Relaxed structures from a DFT study of Sc on Si's site in Si (Fd-3m)

They can include metastable forms and reference structures, such as a clean host or a free molecule. Learned potentials proposed many of the starting structures, and made any amorphous part.

A periodic cell (ScSi215, net moment 1 μB), relaxed in HSE06:
216
Lattice="16.3327 0 0 0 0 16.3327 0 -16.3327 0" pbc="T T T"
Si 0.68 -15.654 0.684
Si 6.125 -15.654 0.682
Si 11.567 -15.656 0.683
Si 3.404 -12.93 0.684
Si 8.842 -12.932 0.686
Si 14.289 -12.933 0.685
Si 0.682 -10.207 0.685
Si 6.126 -10.206 0.681
Si 11.569 -10.208 0.682
Si 3.406 -7.484 0.682
Si 8.847 -7.486 0.68
Si 14.29 -7.486 0.682
Si 0.682 -4.76 0.686
Si 6.125 -4.764 0.681
Si 11.569 -4.765 0.68
Si 3.404 -2.042 0.683
Si 8.846 -2.043 0.681
Si 14.288 -2.043 0.682
Si 4.765 -14.293 2.042
Si 10.2 -14.294 2.035
Si 15.652 -14.292 2.045
Si 2.042 -11.57 2.045
Si 7.488 -11.568 2.039
Si 12.928 -11.569 2.043
Si 4.766 -8.846 2.042
Si 10.209 -8.846 2.042
Si 15.651 -8.845 2.042
Si 2.044 -6.117 2.036
Si 7.486 -6.125 2.041
Si 12.928 -6.126 2.042
Si 4.765 -3.402 2.042
Si 10.208 -3.403 2.041
Si 15.65 -3.406 2.039
Si 2.042 -0.683 2.043
Si 7.485 -0.682 2.043
Si 12.929 -0.682 2.044
Si 3.401 -15.651 3.404
Si 8.845 -15.654 3.402
Si 14.29 -15.654 3.404
Si 0.681 -12.931 3.406
Si 6.134 -12.93 3.393
Si 11.552 -12.931 3.388
Si 3.405 -10.207 3.402
Si 8.846 -10.206 3.401
Si 14.295 -10.212 3.404
Si 0.68 -7.47 3.387
Si 6.125 -7.485 3.402
Si 11.569 -7.486 3.403
Si 3.404 -4.762 3.402
Si 8.846 -4.763 3.402
Si 14.288 -4.763 3.401
Si 0.679 -2.052 3.394
Si 6.123 -2.041 3.404
Si 11.568 -2.042 3.403
Si 12.905 -14.29 4.74
Si 4.778 -11.574 4.75
Si 2.04 -8.822 4.738
Si 2.042 -14.291 4.767
Si 7.485 -14.293 4.762
Si 10.204 -11.57 4.76
Si 15.654 -11.57 4.768
Si 7.485 -8.846 4.762
Si 12.933 -8.849 4.762
Si 4.765 -6.122 4.762
Si 10.208 -6.125 4.762
Si 15.653 -6.12 4.76
Si 2.042 -3.402 4.762
Si 7.485 -3.402 4.762
Si 12.929 -3.402 4.763
Si 4.762 -0.679 4.765
Si 10.206 -0.682 4.763
Si 15.657 -0.694 4.751
Si 0.678 -15.671 6.106
Si 6.123 -15.651 6.127
Si 11.568 -15.655 6.122
Si 14.274 -12.955 6.096
Si 3.422 -12.927 6.106
Si 8.844 -12.93 6.123
Si 0.706 -10.191 6.094
Si 6.125 -10.207 6.122
Si 11.566 -10.207 6.121
Si 3.406 -7.485 6.121
Si 8.845 -7.484 6.121
Si 14.29 -7.482 6.121
Si 0.68 -4.761 6.124
Si 6.125 -4.762 6.123
Si 11.567 -4.762 6.121
Si 3.401 -2.04 6.126
Si 8.845 -2.042 6.124
Si 14.29 -2.042 6.123
Si 15.593 -14.361 7.417
Si 2.11 -11.511 7.417
Si 4.76 -14.291 7.486
Si 10.202 -14.297 7.481
Si 7.483 -11.57 7.485
Si 12.917 -11.594 7.467
Si 4.789 -8.822 7.487
Si 10.202 -8.846 7.483
Si 15.678 -8.835 7.466
Si 2.047 -6.12 7.481
Si 7.492 -6.117 7.484
Si 12.929 -6.12 7.483
Si 4.765 -3.402 7.485
Si 10.199 -3.41 7.484
Si 15.652 -3.4 7.485
Si 2.041 -0.678 7.486
Si 7.484 -0.683 7.485
Si 12.904 -0.706 7.488
Si 3.421 -15.671 8.849
Si 8.843 -15.654 8.847
Si 14.274 -15.683 8.822
Si 6.122 -12.931 8.846
Si 11.556 -12.932 8.846
Si 3.433 -10.191 8.821
Si 8.842 -10.207 8.845
Si 14.229 -10.146 8.791
Si 0.682 -7.474 8.845
Si 6.14 -7.47 8.847
Si 11.54 -7.457 8.838
Si 3.404 -4.761 8.847
Si 8.842 -4.76 8.846
Si 14.289 -4.76 8.845
Si 6.134 -2.051 8.848
Si 11.552 -2.058 8.847
Si 0.681 -2.039 8.847
Sc 0.47 -12.721 9.058
Si 7.482 -14.292 10.208
Si 12.917 -14.311 10.183
Si 4.759 -11.57 10.206
Si 10.199 -11.57 10.207
Si 2.062 -8.835 10.182
Si 7.485 -8.845 10.209
Si 12.89 -8.808 10.206
Si 4.767 -6.121 10.207
Si 10.194 -6.111 10.213
Si 15.653 -6.117 10.207
Si 2.042 -3.4 10.208
Si 7.488 -3.406 10.21
Si 12.928 -3.402 10.208
Si 4.776 -0.694 10.203
Si 10.203 -0.684 10.207
Si 15.653 -0.676 10.207
Si 2.111 -14.361 10.267
Si 15.261 -11.179 10.599
Si 0.705 -15.683 11.586
Si 6.123 -15.654 11.57
Si 11.565 -15.657 11.571
Si 3.432 -12.955 11.586
Si 14.228 -12.987 11.632
Si 8.842 -12.933 11.571
Si 6.123 -10.212 11.565
Si 11.564 -10.212 11.565
Si 0.737 -10.146 11.631
Si 3.406 -7.482 11.57
Si 8.845 -7.486 11.57
Si 14.295 -7.483 11.565
Si 0.682 -4.76 11.571
Si 6.126 -4.763 11.572
Si 11.569 -4.763 11.57
Si 3.404 -2.042 11.57
Si 8.845 -2.043 11.572
Si 14.295 -2.041 11.565
Si 10.202 -14.295 12.931
Si 15.677 -14.311 12.943
Si 2.061 -11.594 12.943
Si 7.485 -11.569 12.932
Si 4.766 -8.849 12.927
Si 10.208 -8.847 12.931
Si 2.044 -6.12 12.931
Si 7.485 -6.126 12.932
Si 12.93 -6.126 12.93
Si 4.765 -3.402 12.931
Si 10.208 -3.403 12.931
Si 15.652 -3.402 12.932
Si 7.484 -0.682 12.931
Si 12.932 -0.684 12.928
Si 4.787 -14.29 12.955
Si 12.89 -11.571 12.97
Si 15.654 -8.808 12.97
Si 2.039 -0.706 12.956
Si 3.405 -15.655 14.292
Si 8.844 -15.656 14.293
Si 14.289 -15.657 14.295
Si 0.681 -12.932 14.304
Si 6.14 -12.931 14.308
Si 11.539 -12.94 14.321
Si 3.407 -10.207 14.294
Si 8.845 -10.208 14.291
Si 14.295 -10.212 14.296
Si 0.69 -7.457 14.32
Si 6.124 -7.486 14.291
Si 11.57 -7.488 14.29
Si 3.406 -4.762 14.293
Si 8.847 -4.765 14.291
Si 14.29 -4.763 14.291
Si 0.68 -2.058 14.308
Si 6.124 -2.042 14.292
Si 11.569 -2.042 14.291
Si 2.046 -14.297 15.658
Si 7.492 -14.294 15.66
Si 12.929 -14.295 15.658
Si 4.767 -11.57 15.656
Si 10.193 -11.564 15.667
Si 15.653 -11.57 15.661
Si 2.044 -8.846 15.658
Si 7.486 -8.846 15.651
Si 12.929 -8.847 15.653
Si 4.765 -6.125 15.652
Si 10.208 -6.126 15.651
Si 15.647 -6.111 15.666
Si 2.044 -3.41 15.661
Si 7.486 -3.403 15.652
Si 12.928 -3.403 15.652
Si 4.764 -0.682 15.654
Si 10.208 -0.682 15.652
Si 15.653 -0.684 15.657

A periodic cell (ScSi215, charge +1), relaxed in HSE06:
216
Lattice="16.3327 0 0 0 0 16.3327 0 -16.3327 0" pbc="T T T"
Si 0.682 -15.653 0.678
Si 6.111 -15.654 0.667
Si 11.57 -15.656 0.683
Si 3.414 -12.927 0.681
Si 8.854 -12.933 0.696
Si 14.295 -12.931 0.683
Si 0.686 -10.199 0.676
Si 6.128 -10.207 0.684
Si 11.572 -10.215 0.696
Si 3.403 -7.481 0.676
Si 8.846 -7.489 0.684
Si 14.293 -7.472 0.667
Si 0.678 -4.753 0.663
Si 6.12 -4.764 0.676
Si 11.566 -4.774 0.681
Si 3.392 -2.039 0.663
Si 8.838 -2.047 0.675
Si 14.292 -2.043 0.678
Si 4.782 -14.287 2.036
Si 15.655 -14.292 2.04
Si 2.052 -11.558 2.032
Si 7.492 -11.57 2.047
Si 10.209 -8.852 2.047
Si 4.766 -8.843 2.038
Si 15.658 -8.835 2.03
Si 2.039 -6.117 2.027
Si 7.482 -6.127 2.038
Si 12.927 -6.143 2.036
Si 4.756 -3.4 2.027
Si 10.197 -3.413 2.032
Si 15.653 -3.405 2.035
Si 2.044 -0.681 2.035
Si 7.474 -0.686 2.03
Si 12.932 -0.683 2.04
Si 10.221 -14.299 2.056
Si 12.938 -11.582 2.056
Si 3.428 -15.655 3.377
Si 8.839 -15.656 3.395
Si 14.307 -15.668 3.404
Si 0.703 -12.936 3.384
Si 6.141 -12.933 3.41
Si 11.584 -12.945 3.434
Si 3.413 -10.207 3.402
Si 8.853 -10.214 3.408
Si 14.295 -10.2 3.395
Si 0.686 -7.481 3.393
Si 6.128 -7.489 3.402
Si 11.572 -7.502 3.41
Si 3.403 -4.764 3.392
Si 8.846 -4.774 3.401
Si 14.294 -4.789 3.377
Si 11.575 -2.064 3.384
Si 0.686 -2.047 3.396
Si 6.12 -2.047 3.393
Si 2.088 -14.284 4.726
Si 15.706 -11.538 4.733
Si 12.923 -3.449 4.726
Si 10.177 -0.734 4.733
Si 7.5 -14.299 4.777
Si 12.96 -14.321 4.796
Si 4.778 -11.567 4.762
Si 10.217 -11.578 4.773
Si 7.492 -8.853 4.764
Si 12.938 -8.861 4.777
Si 2.052 -8.837 4.753
Si 4.764 -6.125 4.755
Si 10.206 -6.139 4.762
Si 15.653 -6.131 4.756
Si 2.046 -3.407 4.757
Si 7.476 -3.413 4.753
Si 4.77 -0.682 4.756
Si 15.663 -0.691 4.764
Si 11.558 -15.761 6.114
Si 0.752 -15.658 6.064
Si 6.127 -15.656 6.126
Si 3.418 -12.925 6.12
Si 8.878 -12.945 6.139
Si 14.4 -12.919 6.114
Si 0.703 -10.189 6.131
Si 6.141 -10.215 6.128
Si 11.584 -10.239 6.139
Si 3.414 -7.486 6.122
Si 8.854 -7.502 6.128
Si 14.295 -7.488 6.126
Si 0.691 -4.777 6.114
Si 6.125 -4.774 6.122
Si 11.564 -4.779 6.12
Si 3.416 -2.052 6.114
Si 8.828 -2.064 6.131
Si 14.297 -2.113 6.064
Si 4.77 -14.289 7.484
Si 10.241 -14.321 7.516
Si 15.869 -14.33 7.525
Si 7.5 -11.582 7.493
Si 12.96 -11.602 7.516
Si 2.088 -11.531 7.479
Si 10.221 -8.861 7.493
Si 4.782 -8.841 7.482
Si 15.655 -8.846 7.487
Si 2.045 -6.13 7.481
Si 7.48 -6.143 7.482
Si 12.928 -6.131 7.484
Si 4.769 -3.406 7.481
Si 10.17 -3.449 7.479
Si 15.651 -3.424 7.464
Si 12.969 -0.897 7.525
Si 2.063 -0.679 7.464
Si 7.485 -0.683 7.487
Sc 13.357 -14.718 7.913
Si 3.405 -15.646 8.841
Si 0.682 -7.483 8.848
Si 6.111 -7.472 8.849
Si 14.285 -4.766 8.841
Si 3.37 -4.731 8.836
Si 0.601 -1.962 8.792
Si 6.122 -2.043 8.848
Si 8.848 -15.668 8.862
Si 0.752 -12.869 8.853
Si 6.127 -12.931 8.85
Si 3.428 -10.183 8.85
Si 8.839 -10.2 8.851
Si 14.307 -10.209 8.862
Si 11.57 -7.488 8.85
Si 8.822 -4.789 8.85
Si 11.508 -2.113 8.853
Si 11.558 -12.919 8.956
Si 15.51 -0.538 10.066
Si 2.063 -14.269 10.207
Si 7.485 -14.292 10.211
Si 4.77 -11.562 10.209
Si 15.663 -11.569 10.219
Si 2.044 -8.841 10.209
Si 7.474 -8.835 10.213
Si 12.932 -8.846 10.211
Si 4.739 -6.1 10.202
Si 10.201 -6.131 10.209
Si 15.646 -6.122 10.202
Si 7.48 -3.405 10.209
Si 12.908 -3.424 10.207
Si 1.985 -3.346 10.182
Si 4.761 -0.675 10.202
Si 10.208 -0.691 10.219
Si 10.177 -11.538 10.261
Si 12.969 -14.33 10.425
Si 0.601 -15.597 11.49
Si 0.659 -4.734 11.548
Si 3.373 -2.02 11.548
Si 14.236 -1.962 11.49
Si 6.122 -15.653 11.57
Si 11.508 -15.658 11.64
Si 3.416 -12.919 11.579
Si 8.828 -12.936 11.592
Si 14.297 -12.869 11.64
Si 0.686 -10.201 11.575
Si 6.12 -10.199 11.574
Si 11.575 -10.189 11.592
Si 3.392 -7.468 11.566
Si 8.838 -7.481 11.574
Si 14.292 -7.483 11.57
Si 6.107 -4.753 11.566
Si 11.558 -4.777 11.579
Si 8.84 -2.047 11.575
Si 4.769 -14.286 12.933
Si 2.046 -11.563 12.934
Si 7.476 -11.558 12.941
Si 4.756 -8.833 12.928
Si 10.197 -8.837 12.941
Si 15.653 -8.841 12.933
Si 2.027 -6.1 12.916
Si 7.472 -6.117 12.928
Si 12.925 -6.13 12.933
Si 4.739 -3.388 12.916
Si 10.202 -3.407 12.934
Si 15.627 -3.346 12.873
Si 1.985 -0.655 12.873
Si 7.48 -0.681 12.933
Si 10.17 -14.284 12.977
Si 15.651 -14.269 12.952
Si 12.923 -11.531 12.977
Si 12.908 -0.679 12.952
Si 8.822 -15.655 14.316
Si 3.37 -15.642 14.258
Si 14.286 -15.646 14.293
Si 0.691 -12.919 14.305
Si 6.125 -12.927 14.302
Si 11.564 -12.925 14.306
Si 3.403 -10.197 14.291
Si 8.846 -10.207 14.301
Si 14.294 -10.183 14.316
Si 0.678 -7.468 14.281
Si 6.12 -7.481 14.291
Si 11.566 -7.486 14.302
Si 3.392 -4.753 14.281
Si 8.836 -4.764 14.291
Si 14.281 -4.731 14.258
Si 11.558 -2.052 14.305
Si 0.659 -2.02 14.261
Si 6.107 -2.039 14.281
Si 2.039 -8.833 15.644
Si 4.756 -6.117 15.645
Si 15.646 -6.1 15.627
Si 2.027 -3.388 15.627
Si 7.472 -3.4 15.644
Si 4.739 -0.675 15.627
Si 15.646 -0.675 15.65
Si 2.045 -14.286 15.657
Si 7.48 -14.288 15.67
Si 12.928 -14.289 15.659
Si 4.764 -11.56 15.652
Si 10.206 -11.567 15.666
Si 15.653 -11.562 15.659
Si 7.482 -8.843 15.654
Si 12.927 -8.841 15.67
Si 10.199 -6.125 15.652
Si 12.925 -3.406 15.657
Si 10.201 -0.682 15.659

A periodic cell (ScSi215, charge -1), relaxed in HSE06:
216
Lattice="16.3327 0 0 0 0 16.3327 0 -16.3327 0" pbc="T T T"
Si 0.68 -15.653 0.681
Si 6.121 -15.654 0.678
Si 11.569 -15.652 0.683
Si 3.403 -12.93 0.681
Si 8.847 -12.93 0.683
Si 14.291 -12.93 0.683
Si 0.684 -10.206 0.677
Si 6.125 -10.207 0.681
Si 11.569 -10.208 0.683
Si 3.414 -7.525 0.72
Si 8.846 -7.487 0.681
Si 14.293 -7.483 0.677
Si 0.641 -4.752 0.72
Si 6.164 -4.775 0.72
Si 11.569 -4.764 0.681
Si 3.391 -2.002 0.72
Si 8.845 -2.045 0.678
Si 14.292 -2.041 0.681
Si 4.764 -14.29 2.044
Si 10.207 -14.292 2.043
Si 15.652 -14.292 2.042
Si 2.041 -11.571 2.044
Si 7.486 -11.568 2.042
Si 12.931 -11.568 2.043
Si 10.207 -8.847 2.042
Si 15.654 -8.845 2.039
Si 2.043 -6.123 2.037
Si 12.928 -6.126 2.044
Si 4.762 -3.405 2.037
Si 10.209 -3.402 2.044
Si 7.483 -0.683 2.039
Si 12.931 -0.681 2.042
Si 4.756 -8.879 2.074
Si 7.518 -6.117 2.074
Si 15.62 -3.411 2.074
Si 2.05 -0.649 2.074
Si 8.845 -15.654 3.401
Si 14.291 -15.653 3.402
Si 3.402 -15.629 3.426
Si 0.678 -12.93 3.403
Si 6.127 -12.93 3.403
Si 11.569 -12.93 3.403
Si 3.403 -10.231 3.426
Si 8.846 -10.208 3.402
Si 14.293 -10.206 3.401
Si 0.684 -7.483 3.401
Si 6.125 -7.487 3.402
Si 11.569 -7.488 3.403
Si 3.403 -4.764 3.402
Si 8.87 -4.764 3.426
Si 14.268 -4.764 3.426
Si 0.68 -2.041 3.402
Si 6.122 -2.045 3.401
Si 11.569 -2.04 3.403
Si 2.039 -14.28 4.775
Si 7.487 -14.292 4.763
Si 12.93 -14.291 4.763
Si 4.766 -11.58 4.775
Si 10.208 -11.569 4.763
Si 15.651 -11.568 4.763
Si 2.041 -8.849 4.765
Si 7.486 -8.847 4.763
Si 12.931 -8.848 4.763
Si 4.764 -6.125 4.763
Si 10.219 -6.127 4.775
Si 15.65 -6.126 4.765
Si 2.041 -3.402 4.763
Si 7.488 -3.402 4.765
Si 12.919 -3.4 4.775
Si 4.764 -0.679 4.765
Si 10.207 -0.679 4.763
Si 15.652 -0.681 4.763
Si 0.678 -15.652 6.125
Si 6.127 -15.652 6.125
Si 11.569 -15.652 6.125
Si 3.403 -12.93 6.125
Si 8.847 -12.93 6.125
Si 14.291 -12.93 6.125
Si 0.678 -10.208 6.125
Si 6.127 -10.208 6.125
Si 11.569 -10.208 6.125
Si 3.403 -7.486 6.125
Si 8.847 -7.488 6.125
Si 14.291 -7.488 6.125
Si 0.68 -4.764 6.125
Si 6.125 -4.764 6.125
Si 11.569 -4.764 6.125
Si 3.403 -2.041 6.125
Si 8.847 -2.04 6.125
Si 14.291 -2.04 6.125
Si 4.766 -14.28 7.475
Si 10.208 -14.291 7.486
Si 15.651 -14.292 7.487
Si 2.039 -11.58 7.475
Si 7.487 -11.568 7.487
Si 12.93 -11.569 7.486
Si 4.764 -8.849 7.484
Si 10.207 -8.848 7.487
Si 15.652 -8.847 7.487
Si 2.041 -6.125 7.486
Si 7.488 -6.126 7.484
Si 12.919 -6.127 7.475
Si 4.764 -3.402 7.486
Si 10.219 -3.4 7.475
Si 15.65 -3.402 7.484
Si 2.041 -0.679 7.484
Si 7.486 -0.681 7.487
Si 12.931 -0.68 7.487
Si 8.846 -15.653 8.847
Si 14.293 -15.654 8.849
Si 3.403 -15.629 8.824
Si 0.678 -12.93 8.847
Si 6.127 -12.93 8.847
Si 11.569 -12.93 8.847
Si 3.402 -10.231 8.824
Si 8.845 -10.206 8.849
Si 14.292 -10.208 8.847
Si 0.68 -7.487 8.848
Si 6.122 -7.483 8.848
Si 11.569 -7.488 8.847
Si 3.403 -4.764 8.848
Si 8.87 -4.764 8.824
Si 14.268 -4.764 8.824
Si 0.683 -2.045 8.848
Si 6.125 -2.041 8.848
Si 11.569 -2.04 8.847
Si 2.041 -14.29 10.206
Si 7.486 -14.292 10.208
Si 12.931 -14.292 10.207
Si 4.764 -11.571 10.206
Si 10.207 -11.568 10.207
Si 15.652 -11.568 10.208
Si 2.05 -8.879 10.176
Si 7.483 -8.845 10.21
Si 12.931 -8.847 10.208
Si 4.762 -6.123 10.212
Si 10.209 -6.126 10.206
Si 15.62 -6.117 10.176
Si 2.043 -3.405 10.212
Si 7.518 -3.411 10.176
Si 12.928 -3.402 10.206
Si 10.207 -0.681 10.208
Si 15.654 -0.683 10.21
Si 4.756 -0.649 10.176
Si 3.391 -7.525 11.53
Si 0.641 -4.775 11.53
Si 6.164 -4.752 11.53
Si 3.414 -2.003 11.53
Si 0.683 -15.654 11.572
Si 6.125 -15.653 11.568
Si 11.569 -15.652 11.567
Si 3.403 -12.93 11.569
Si 8.847 -12.93 11.567
Si 14.291 -12.93 11.567
Si 0.68 -10.207 11.568
Si 6.122 -10.207 11.572
Si 11.569 -10.208 11.567
Si 8.845 -7.483 11.572
Si 14.292 -7.487 11.568
Si 11.569 -4.764 11.569
Si 8.846 -2.041 11.568
Si 14.292 -2.045 11.572
Si 1.904 -6.262 12.792
Si 4.901 -3.266 12.793
Si 4.764 -14.292 12.93
Si 10.219 -14.28 12.928
Si 15.65 -14.29 12.929
Si 2.041 -11.569 12.93
Si 7.488 -11.571 12.929
Si 12.919 -11.58 12.928
Si 15.62 -8.879 12.938
Si 4.762 -8.843 12.932
Si 10.209 -8.849 12.929
Si 7.482 -6.123 12.932
Si 12.93 -6.125 12.93
Si 10.207 -3.402 12.93
Si 15.656 -3.405 12.932
Si 2.043 -0.685 12.932
Si 12.928 -0.679 12.929
Si 7.518 -0.649 12.938
Si 3.403 -15.653 14.291
Si 8.87 -15.629 14.291
Si 14.268 -15.629 14.291
Si 0.68 -12.93 14.291
Si 6.125 -12.93 14.291
Si 11.569 -12.93 14.291
Si 3.403 -10.207 14.291
Si 8.87 -10.231 14.291
Si 14.268 -10.231 14.291
Si 0.641 -7.525 14.279
Si 6.164 -7.525 14.303
Si 11.569 -7.486 14.291
Sc 3.402 -4.765 14.292
Si 8.846 -4.764 14.291
Si 14.292 -4.764 14.291
Si 0.641 -2.002 14.303
Si 6.164 -2.003 14.279
Si 11.569 -2.041 14.291
Si 7.518 -8.879 15.644
Si 15.62 -0.649 15.644
Si 2.041 -14.292 15.653
Si 7.488 -14.29 15.653
Si 12.919 -14.28 15.655
Si 4.764 -11.569 15.653
Si 10.219 -11.58 15.655
Si 15.65 -11.571 15.653
Si 2.043 -8.843 15.65
Si 12.928 -8.849 15.653
Si 10.207 -6.125 15.653
Si 15.656 -6.123 15.65
Si 7.482 -3.405 15.65
Si 12.93 -3.402 15.653
Si 4.762 -0.685 15.65
Si 10.209 -0.679 15.653
Si 4.901 -6.263 15.79
Si 1.904 -3.265 15.79

A periodic cell (ScSi215, net moment 1 μB), relaxed in HSE06:
216
Lattice="16.3327 0 0 0 0 16.3327 0 -16.3327 0" pbc="T T T"
Si 0.681 -15.654 0.677
Si 6.11 -15.654 0.666
Si 11.57 -15.655 0.681
Si 3.411 -12.928 0.68
Si 8.854 -12.932 0.693
Si 14.294 -12.931 0.681
Si 0.684 -10.201 0.675
Si 6.128 -10.208 0.683
Si 11.571 -10.215 0.693
Si 3.403 -7.482 0.677
Si 8.847 -7.489 0.683
Si 14.293 -7.471 0.666
Si 0.679 -4.756 0.666
Si 6.121 -4.764 0.677
Si 11.567 -4.772 0.68
Si 3.395 -2.04 0.666
Si 8.84 -2.045 0.675
Si 14.293 -2.042 0.677
Si 4.781 -14.288 2.034
Si 15.654 -14.293 2.04
Si 2.049 -11.561 2.033
Si 7.491 -11.57 2.047
Si 10.209 -8.852 2.047
Si 4.765 -8.845 2.039
Si 15.656 -8.83 2.024
Si 2.04 -6.118 2.031
Si 7.484 -6.127 2.039
Si 12.927 -6.142 2.034
Si 4.757 -3.401 2.031
Si 10.2 -3.41 2.033
Si 15.653 -3.405 2.036
Si 2.044 -0.681 2.036
Si 7.469 -0.685 2.024
Si 12.932 -0.683 2.04
Si 10.22 -14.297 2.053
Si 12.936 -11.581 2.053
Si 3.427 -15.653 3.377
Si 8.827 -15.654 3.383
Si 14.304 -15.665 3.406
Si 0.698 -12.934 3.388
Si 6.137 -12.932 3.41
Si 11.585 -12.946 3.434
Si 3.409 -10.207 3.402
Si 8.853 -10.214 3.408
Si 14.293 -10.188 3.383
Si 0.684 -7.48 3.395
Si 6.128 -7.489 3.403
Si 11.571 -7.498 3.41
Si 3.402 -4.763 3.395
Si 8.846 -4.77 3.402
Si 14.292 -4.788 3.377
Si 11.573 -2.059 3.388
Si 0.685 -2.046 3.397
Si 6.119 -2.045 3.395
Si 2.082 -14.291 4.728
Si 15.691 -11.524 4.719
Si 12.93 -3.443 4.728
Si 10.163 -0.72 4.719
Si 7.498 -14.297 4.775
Si 12.958 -14.319 4.801
Si 4.772 -11.568 4.763
Si 10.217 -11.578 4.772
Si 7.491 -8.852 4.764
Si 12.936 -8.859 4.775
Si 2.049 -8.838 4.756
Si 4.764 -6.125 4.757
Si 10.207 -6.133 4.763
Si 15.653 -6.128 4.759
Si 2.044 -3.406 4.761
Si 7.477 -3.41 4.756
Si 4.767 -0.681 4.759
Si 15.662 -0.69 4.766
Si 11.545 -15.771 6.1
Si 0.746 -15.657 6.07
Si 6.126 -15.655 6.126
Si 3.411 -12.927 6.121
Si 8.879 -12.946 6.141
Si 14.41 -12.906 6.1
Si 0.698 -10.193 6.129
Si 6.137 -10.215 6.126
Si 11.585 -10.24 6.141
Si 3.411 -7.485 6.123
Si 8.854 -7.498 6.126
Si 14.294 -7.487 6.126
Si 0.685 -4.77 6.121
Si 6.124 -4.772 6.123
Si 11.566 -4.772 6.121
Si 8.832 -2.059 6.129
Si 14.296 -2.107 6.07
Si 3.409 -2.046 6.121
Si 4.766 -14.291 7.485
Si 10.245 -14.319 7.514
Si 15.856 -14.283 7.478
Si 7.498 -11.581 7.491
Si 12.958 -11.606 7.514
Si 2.082 -11.534 7.485
Si 10.22 -8.859 7.491
Si 4.781 -8.84 7.482
Si 15.654 -8.846 7.487
Si 2.045 -6.128 7.482
Si 7.479 -6.142 7.482
Si 12.93 -6.127 7.485
Si 4.766 -3.406 7.482
Si 10.172 -3.443 7.485
Si 15.657 -3.409 7.477
Si 12.922 -0.885 7.478
Si 2.048 -0.685 7.477
Si 7.485 -0.683 7.487
Sc 13.387 -14.748 7.942
Si 3.399 -15.648 8.843
Si 6.126 -12.931 8.849
Si 3.427 -10.183 8.848
Si 8.827 -10.188 8.849
Si 0.681 -7.483 8.849
Si 6.11 -7.471 8.848
Si 11.57 -7.487 8.849
Si 8.821 -4.788 8.848
Si 14.287 -4.76 8.842
Si 3.379 -4.74 8.843
Si 0.613 -1.974 8.836
Si 6.122 -2.042 8.849
Si 8.851 -15.665 8.86
Si 0.746 -12.875 8.852
Si 14.304 -10.212 8.86
Si 11.514 -2.107 8.852
Si 11.545 -12.906 8.966
Si 15.509 -0.538 10.065
Si 2.048 -14.283 10.213
Si 7.485 -14.293 10.21
Si 4.767 -11.564 10.209
Si 15.662 -11.572 10.217
Si 10.163 -11.524 10.247
Si 2.044 -8.841 10.209
Si 7.469 -8.83 10.212
Si 12.932 -8.846 10.21
Si 4.744 -6.105 10.203
Si 10.203 -6.128 10.209
Si 15.648 -6.119 10.204
Si 1.999 -3.36 10.182
Si 7.48 -3.405 10.209
Si 12.922 -3.409 10.213
Si 4.758 -0.677 10.204
Si 10.211 -0.69 10.217
Si 12.922 -14.283 10.412
Si 0.613 -15.641 11.501
Si 14.28 -1.974 11.501
Si 6.122 -15.654 11.569
Si 11.514 -15.657 11.634
Si 3.409 -12.927 11.573
Si 8.832 -12.934 11.587
Si 14.296 -12.876 11.634
Si 0.685 -10.203 11.573
Si 6.119 -10.201 11.572
Si 11.573 -10.193 11.587
Si 3.395 -7.472 11.568
Si 8.84 -7.48 11.572
Si 14.293 -7.483 11.569
Si 6.111 -4.756 11.568
Si 11.566 -4.77 11.573
Si 0.667 -4.738 11.555
Si 3.377 -2.028 11.555
Si 8.842 -2.046 11.573
Si 4.766 -14.288 12.933
Si 15.657 -14.283 12.936
Si 2.044 -11.567 12.933
Si 7.477 -11.561 12.938
Si 4.757 -8.837 12.928
Si 10.2 -8.838 12.938
Si 15.653 -8.841 12.933
Si 2.03 -6.105 12.918
Si 7.475 -6.118 12.928
Si 12.927 -6.128 12.933
Si 4.744 -3.391 12.918
Si 10.206 -3.406 12.933
Si 15.626 -3.36 12.887
Si 1.999 -0.655 12.887
Si 7.48 -0.681 12.932
Si 12.922 -0.685 12.936
Si 10.172 -14.291 12.97
Si 12.93 -11.534 12.97
Si 8.821 -15.653 14.315
Si 3.379 -15.648 14.267
Si 14.287 -15.648 14.287
Si 0.685 -12.927 14.298
Si 6.124 -12.928 14.299
Si 11.566 -12.927 14.3
Si 3.402 -10.201 14.29
Si 8.846 -10.207 14.297
Si 14.292 -10.183 14.315
Si 0.679 -7.472 14.283
Si 6.121 -7.482 14.291
Si 11.567 -7.485 14.299
Si 3.395 -4.756 14.284
Si 8.84 -4.763 14.29
Si 14.287 -4.74 14.267
Si 0.667 -2.028 14.265
Si 6.111 -2.04 14.283
Si 11.566 -2.046 14.298
Si 2.04 -8.837 15.645
Si 4.758 -6.119 15.646
Si 15.647 -6.105 15.632
Si 2.03 -3.391 15.632
Si 7.475 -3.401 15.645
Si 4.744 -0.676 15.632
Si 15.648 -0.677 15.646
Si 2.045 -14.288 15.655
Si 7.479 -14.288 15.669
Si 12.93 -14.291 15.654
Si 4.764 -11.562 15.652
Si 10.207 -11.568 15.66
Si 15.653 -11.564 15.655
Si 7.484 -8.845 15.654
Si 12.927 -8.84 15.669
Si 10.201 -6.125 15.652
Si 12.927 -3.406 15.655
Si 10.203 -0.681 15.655
